Relaxed crystal structures

Mg2Cu (Fddd), relaxed in PBE:
{"group": "Fddd", "origin": 1, "cell": {"a": 5.276, "b": 9.038, "c": 18.332}, "sites": [["Cu", "16g", 0, 0, 0.1265], ["Mg", "16g", 0, 0, 0.4164], ["Mg", "16f", 0, 0.1659, 0]]}

MgCuAl2 (Cmcm), relaxed in PBE:
{"group": "Cmcm", "cell": {"a": 4.018, "b": 9.294, "c": 7.123}, "sites": [["Cu", "4c", 0, 0.7799, 0.25], ["Mg", "4c", 0, 0.0646, 0.25], ["Al", "8f", 0, 0.3558, 0.0551]]}

Li2CuSi (F-43m), relaxed in PBE:
{"group": "F-43m", "cell": {"a": 5.841}, "sites": [["Si", "4a", 0, 0, 0], ["Cu", "4c", 0.25, 0.25, 0.25], ["Li", "4b", 0.5, 0.5, 0.5], ["Li", "4d", 0.75, 0.75, 0.75]]}

Li2CuAl (F-43m), relaxed in PBE:
{"group": "F-43m", "cell": {"a": 6.052}, "sites": [["Al", "4a", 0, 0, 0], ["Cu", "4c", 0.25, 0.25, 0.25], ["Li", "4b", 0.5, 0.5, 0.5], ["Li", "4d", 0.75, 0.75, 0.75]]}

Li5Cu2Al (R-3m), relaxed in PBE:
{"group": "R-3m", "cell": {"a": 4.247, "c": 22.965}, "sites": [["Al", "3a", 0, 0, 0], ["Cu", "6c", 0, 0, 0.3674], ["Li", "6c", 0, 0, 0.1167], ["Li", "6c", 0, 0, 0.2584], ["Li", "3b", 0, 0, 0.5]]}

Li5Cu2Al (P4mm), relaxed in PBE:
{"group": "P4mm", "cell": {"a": 4.216, "c": 14.273}, "sites": [["Cu", "2c", 0.5, 0, 0], ["Al", "1a", 0, 0, 0.0984], ["Li", "1b", 0.5, 0.5, 0.0991], ["Cu", "2c", 0.5, 0, 0.2013], ["Al", "1b", 0.5, 0.5, 0.3], ["Li", "1a", 0, 0, 0.3023], ["Li", "2c", 0.5, 0, 0.4324], ["Li", "1a", 0, 0, 0.5893], ["Li", "1b", 0.5, 0.5, 0.5804], ["Li", "2c", 0.5, 0, 0.741], ["Li", "1a", 0, 0, 0.8918], ["Li", "1b", 0.5, 0.5, 0.89]]}

Li5Cu2Al (P-4m2), no spin, relaxed in PBE:
{"group": "P-4m2", "cell": {"a": 4.231, "c": 13.847}, "sites": [["Cu", "1a", 0, 0, 0], ["Cu", "1b", 0.5, 0.5, 0], ["Al", "2g", 0, 0.5, 0.1033], ["Li", "2g", 0, 0.5, 0.8958], ["Cu", "2e", 0, 0, 0.2109], ["Li", "2f", 0.5, 0.5, 0.2182], ["Li", "2g", 0, 0.5, 0.3364], ["Li", "2g", 0, 0.5, 0.6557], ["Li", "1c", 0.5, 0.5, 0.5], ["Li", "1d", 0, 0, 0.5]]}

Li5ScCu2 (P4/mmm), relaxed in PBE:
{"group": "P4/mmm", "cell": {"a": 3.264, "c": 12.977}, "sites": [["Sc", "1a", 0, 0, 0], ["Cu", "2h", 0.5, 0.5, 0.1182], ["Li", "2g", 0, 0, 0.2246], ["Li", "2h", 0.5, 0.5, 0.3506], ["Li", "1b", 0, 0, 0.5]]}

Li12Cu5Al3 (P4/mmm), no spin, relaxed in PBE:
{"group": "P4/mmm", "cell": {"a": 4.197, "c": 18.467}, "sites": [["Al", "1a", 0, 0, 0], ["Cu", "1c", 0.5, 0.5, 0], ["Cu", "4i", 0, 0.5, 0.0786], ["Al", "2h", 0.5, 0.5, 0.1545], ["Li", "2g", 0, 0, 0.1596], ["Li", "4i", 0, 0.5, 0.259], ["Li", "2g", 0, 0, 0.3806], ["Li", "2h", 0.5, 0.5, 0.3744], ["Li", "2e", 0, 0.5, 0.5]]}

Li12Cu5Al3 (P4mm), no spin, relaxed in PBE:
{"group": "P4mm", "cell": {"a": 4.21, "c": 18.061}, "sites": [["Al", "1a", 0, 0, 0], ["Li", "1b", 0.5, 0.5, 0.0015], ["Cu", "2c", 0.5, 0, 0.081], ["Al", "1b", 0.5, 0.5, 0.1597], ["Li", "1a", 0, 0, 0.1613], ["Li", "2c", 0.5, 0, 0.2647], ["Li", "1a", 0, 0, 0.3888], ["Li", "1b", 0.5, 0.5, 0.3816], ["Li", "2c", 0.5, 0, 0.51], ["Li", "1a", 0, 0, 0.6323], ["Li", "1b", 0.5, 0.5, 0.6341], ["Li", "2c", 0.5, 0, 0.7496], ["Cu", "1a", 0, 0, 0.842], ["Al", "1b", 0.5, 0.5, 0.8426], ["Cu", "2c", 0.5, 0, 0.9201]]}

Li12Cu5Al3 (Pmm2), no spin, relaxed in PBE:
{"group": "Pmm2", "cell": {"a": 4.16, "b": 4.134, "c": 18.423}, "sites": [["Cu", "1c", 0.5, 0, 0.0003], ["Cu", "1b", 0, 0.5, 0], ["Al", "1a", 0, 0, 0.0785], ["Li", "1d", 0.5, 0.5, 0.0793], ["Cu", "1c", 0.5, 0, 0.1593], ["Cu", "1b", 0, 0.5, 0.1604], ["Al", "1d", 0.5, 0.5, 0.2394], ["Li", "1a", 0, 0, 0.24], ["Cu", "1c", 0.5, 0, 0.325], ["Al", "1b", 0, 0.5, 0.3327], ["Li", "1a", 0, 0, 0.4255], ["Li", "1d", 0.5, 0.5, 0.4234], ["Li", "1c", 0.5, 0, 0.5469], ["Li", "1b", 0, 0.5, 0.5431], ["Li", "1a", 0, 0, 0.6686], ["Li", "1d", 0.5, 0.5, 0.6684], ["Li", "1c", 0.5, 0, 0.7925], ["Li", "1b", 0, 0.5, 0.7913], ["Li", "1a", 0, 0, 0.9137], ["Li", "1d", 0.5, 0.5, 0.9117]]}

Li12Cu5Al3 (Pmm2), relaxed in PBE:
{"group": "Pmm2", "cell": {"a": 4.242, "b": 4.195, "c": 17.58}, "sites": [["Al", "1a", 0, 0, 0], ["Li", "1d", 0.5, 0.5, -0.0004], ["Cu", "1c", 0.5, 0, 0.0813], ["Cu", "1b", 0, 0.5, 0.0826], ["Al", "1d", 0.5, 0.5, 0.1628], ["Li", "1a", 0, 0, 0.1651], ["Li", "1c", 0.5, 0, 0.2723], ["Li", "1b", 0, 0.5, 0.271], ["Li", "1a", 0, 0, 0.398], ["Li", "1d", 0.5, 0.5, 0.3917], ["Li", "1c", 0.5, 0, 0.524], ["Li", "1b", 0, 0.5, 0.5196], ["Li", "1a", 0, 0, 0.6443], ["Li", "1d", 0.5, 0.5, 0.6508], ["Cu", "1c", 0.5, 0, 0.7498], ["Li", "1b", 0, 0.5, 0.744], ["Al", "1d", 0.5, 0.5, 0.8352], ["Li", "1a", 0, 0, 0.8345], ["Cu", "1c", 0.5, 0, 0.9172], ["Cu", "1b", 0, 0.5, 0.9168]]}
